Relaxed structures from a DFT study of the ligand transfer F* + NbCl5 → Cl* + NbFCl4, which hands Cl to a top Ga atom (originally bonded to 3 F and 2 O) on fluorinated β-Ga2O3(010), with 11.6 F per nm²

They can include metastable forms and reference structures, such as a clean host or a free molecule. Learned potentials proposed many of the starting structures, and made any amorphous part.

A slab (Cl5F32Ga48NbO56), relaxed in r2SCAN+rVV10 with the first 48 atoms held:
142
Lattice="11.595 0 0 -2.9132 11.8541 0 0 0 27.5" pbc="T T F"
F 0.421 1.846 6.002
F 6.207 1.847 6.006
F 2.45 10.017 6.001
F 8.243 10.016 6
F 1.438 5.93 6.186
F 7.235 5.929 6.186
F 4.337 5.929 6.371
F 10.134 5.93 6.371
Ga 0.072 5.023 7.224
Ga 5.868 5.022 7.224
Ga 2.802 6.839 7.224
Ga 8.6 6.838 7.224
F 1.545 0.019 7.572
F 7.342 0.02 7.572
Ga 1.18 1.976 7.566
Ga 6.975 1.976 7.567
O 1.456 3.825 7.609
F 4.438 3.794 7.647
O 7.253 3.825 7.608
F 10.237 3.793 7.646
O 1.418 8.035 7.608
O 7.216 8.034 7.609
F -1.565 8.067 7.646
F 4.232 8.066 7.645
Ga 1.692 9.885 7.566
Ga 7.489 9.884 7.566
F 1.327 11.842 7.574
F 7.126 11.844 7.573
O 0.003 5.939 8.832
O 2.871 5.923 8.832
O 5.801 5.938 8.832
O 8.669 5.922 8.832
O 2.711 2.022 8.922
O 8.508 2.022 8.923
Ga 2.882 4.02 8.894
Ga 8.68 4.019 8.893
Ga -0.009 7.841 8.893
Ga 5.79 7.84 8.894
O 0.161 9.838 8.921
O 5.959 9.839 8.92
Ga 4.268 1.071 9.055
Ga 10.066 1.071 9.054
O 0.104 1.823 9.086
O 5.9 1.823 9.087
O 2.77 10.037 9.085
O 8.567 10.038 9.085
Ga -1.396 10.79 9.053
Ga 4.402 10.79 9.053
Ga -0.035 4.845 10.316
Ga 5.764 4.848 10.321
Ga 2.905 7.014 10.32
Ga 8.713 7.011 10.32
O 4.158 3.972 10.377
O 9.955 3.968 10.374
O -1.282 7.9 10.375
O 4.514 7.888 10.376
O 1.541 3.85 10.468
O 7.333 3.844 10.47
O 1.339 8.022 10.47
O 7.134 8.005 10.465
O 4.27 0.077 10.614
O 10.063 0.058 10.586
Ga 1.347 1.86 10.559
Ga 7.128 1.854 10.568
Ga 1.532 10.019 10.569
Ga 7.329 10.001 10.556
O -1.388 11.803 10.581
O 4.409 11.798 10.585
O 0.057 5.882 11.846
Ga 2.99 4.078 11.894
Ga 8.774 4.07 11.888
O 5.859 5.854 11.871
O 2.805 5.995 11.863
O 8.606 5.983 11.857
Ga -0.101 7.799 11.891
Ga 5.696 7.769 11.884
O 2.795 2.084 11.99
O 8.587 2.083 11.979
O 0.092 9.788 11.99
O 5.885 9.766 11.977
Ga 10.162 1.085 12.123
O 0.171 1.965 12.072
O 5.964 1.959 12.094
O 2.696 9.922 12.092
O 8.509 9.889 12.067
Ga -1.486 10.777 12.115
Ga 4.316 10.773 12.124
Ga 4.362 1.067 12.198
O 10.007 4.113 13.371
O 4.172 4.156 13.417
Ga 5.834 4.832 13.404
Ga 0.032 4.876 13.374
Ga 2.824 7.015 13.388
Ga 8.623 6.987 13.39
O -1.34 7.737 13.369
O 4.469 7.731 13.372
Ga 1.455 1.904 13.547
O 1.584 3.924 13.495
O 7.409 3.907 13.535
O 1.264 7.949 13.525
O 7.076 7.951 13.511
Ga 7.236 9.948 13.541
O 1.459 0.007 13.604
Ga 7.253 1.896 13.565
Ga 1.442 9.98 13.597
O 4.382 11.85 13.611
O 7.228 11.844 13.607
O 4.345 0.031 13.739
F -0.092 2.142 14.801
O 2.896 2.14 14.816
F 5.753 2.131 14.817
O 8.692 2.1 14.834
O 0 9.738 14.838
F 3.014 9.662 14.778
O 5.828 9.738 14.846
F 8.784 9.699 14.804
Ga 2.986 3.991 14.89
Ga 8.925 3.951 14.884
F 0.1 5.93 14.871
F 8.614 5.927 14.884
F 2.805 5.957 14.91
F 5.968 5.954 14.855
Ga -0.253 7.895 14.878
Ga 5.577 7.894 14.862
Ga 10.072 0.903 15.218
Ga -1.396 10.932 15.202
Ga 4.451 10.93 15.219
Ga 4.274 0.987 15.39
F 3.021 11.755 16.1
F 8.655 11.847 16.068
F 4.416 4.335 16.2
F -0.143 11.832 16.255
F 5.837 11.844 16.264
F 9.578 4.097 16.5
F -0.92 7.735 16.485
F 4.925 7.708 16.478
Cl 1.765 3.96 16.974
Cl 4.438 1.81 17.623
Nb 3.944 4.241 18.165
Cl 3.348 6.377 18.531
Cl 6.143 4.544 18.601
Cl 3.146 3.395 20.104

A slab (ClF31Ga48O56), relaxed in r2SCAN+rVV10 with the first 48 atoms held:
136
Lattice="11.595 0 0 -2.9132 11.8541 0 0 0 27.5" pbc="T T F"
F 0.421 1.846 6.002
F 6.207 1.847 6.006
F 2.45 10.017 6.001
F 8.243 10.016 6
F 1.438 5.93 6.186
F 7.235 5.929 6.186
F 4.337 5.929 6.371
F 10.134 5.93 6.371
Ga 0.072 5.023 7.224
Ga 5.868 5.022 7.224
Ga 2.802 6.839 7.224
Ga 8.6 6.838 7.224
F 1.545 0.019 7.572
F 7.342 0.02 7.572
Ga 1.18 1.976 7.566
Ga 6.975 1.976 7.567
O 1.456 3.825 7.609
F 4.438 3.794 7.647
O 7.253 3.825 7.608
F 10.237 3.793 7.646
O 1.418 8.035 7.608
O 7.216 8.034 7.609
F -1.565 8.067 7.646
F 4.232 8.066 7.645
Ga 1.692 9.885 7.566
Ga 7.489 9.884 7.566
F 1.327 11.842 7.574
F 7.126 11.844 7.573
O 0.003 5.939 8.832
O 2.871 5.923 8.832
O 5.801 5.938 8.832
O 8.669 5.922 8.832
O 2.711 2.022 8.922
O 8.508 2.022 8.923
Ga 2.882 4.02 8.894
Ga 8.68 4.019 8.893
Ga -0.009 7.841 8.893
Ga 5.79 7.84 8.894
O 0.161 9.838 8.921
O 5.959 9.839 8.92
Ga 4.268 1.071 9.055
Ga 10.066 1.071 9.054
O 0.104 1.823 9.086
O 5.9 1.823 9.087
O 2.77 10.037 9.085
O 8.567 10.038 9.085
Ga -1.396 10.79 9.053
Ga 4.402 10.79 9.053
Ga -0.033 4.852 10.324
Ga 5.764 4.85 10.324
Ga 2.907 7.01 10.323
Ga 8.705 7.009 10.323
O 4.157 3.973 10.379
O 9.956 3.972 10.374
O -1.285 7.889 10.373
O 4.513 7.889 10.373
O 7.337 3.849 10.471
O 1.539 3.85 10.472
O 1.335 8.012 10.47
O 7.132 8.011 10.47
O 4.265 0.061 10.59
O 10.062 0.061 10.589
Ga 1.344 1.859 10.559
Ga 7.139 1.858 10.561
Ga 1.532 10.003 10.561
Ga 7.329 10.003 10.561
O -1.392 11.8 10.588
O 4.406 11.799 10.588
Ga 2.989 4.077 11.901
Ga 8.787 4.077 11.892
O 0.065 5.872 11.867
O 5.861 5.87 11.868
O 2.808 5.989 11.866
O 8.604 5.989 11.866
Ga -0.114 7.785 11.892
Ga 5.683 7.784 11.891
O 2.792 2.087 11.978
O 8.589 2.086 11.983
O 0.083 9.776 11.982
O 5.88 9.775 11.982
Ga 4.363 1.082 12.134
Ga 10.161 1.082 12.13
O 0.171 1.964 12.077
O 5.968 1.964 12.079
O 2.703 9.896 12.079
O 8.5 9.897 12.078
Ga -1.49 10.776 12.128
Ga 4.308 10.776 12.129
O 4.219 4.121 13.39
O 10.024 4.113 13.368
Ga 0.063 4.863 13.403
Ga 5.857 4.861 13.403
Ga 2.812 7.002 13.397
Ga 8.611 6.999 13.4
O 4.446 7.75 13.367
O -1.354 7.752 13.366
O 1.618 3.91 13.543
O 7.413 3.91 13.537
O 1.255 7.953 13.532
O 7.055 7.953 13.532
O 1.457 0.01 13.619
O 7.26 0.01 13.62
Ga 1.446 1.913 13.553
Ga 7.249 1.912 13.557
Ga 1.426 9.947 13.56
Ga 7.225 9.948 13.559
O 1.418 11.847 13.624
O 7.212 11.849 13.622
F -0.108 2.139 14.808
O 2.881 2.097 14.816
F 5.698 2.13 14.799
O 8.676 2.107 14.842
F 2.985 9.72 14.808
F 8.78 9.722 14.808
O -0.001 9.755 14.846
O 5.798 9.754 14.846
Ga 3.147 3.948 14.916
Ga 8.946 3.956 14.885
F 2.776 5.924 14.877
F 8.586 5.916 14.88
F 0.081 5.95 14.881
F 5.9 5.952 14.878
Ga -0.279 7.908 14.885
Ga 5.524 7.907 14.883
Ga 4.263 0.91 15.233
Ga 10.058 0.911 15.229
Ga -1.385 10.952 15.228
Ga 4.413 10.951 15.229
F 5.795 0.001 16.085
F 11.591 0.003 16.083
F 2.892 0.007 16.268
F 8.692 0.004 16.268
F -1.038 7.777 16.449
F 4.767 7.761 16.448
F 9.69 4.088 16.457
Cl 3.984 4.059 16.88
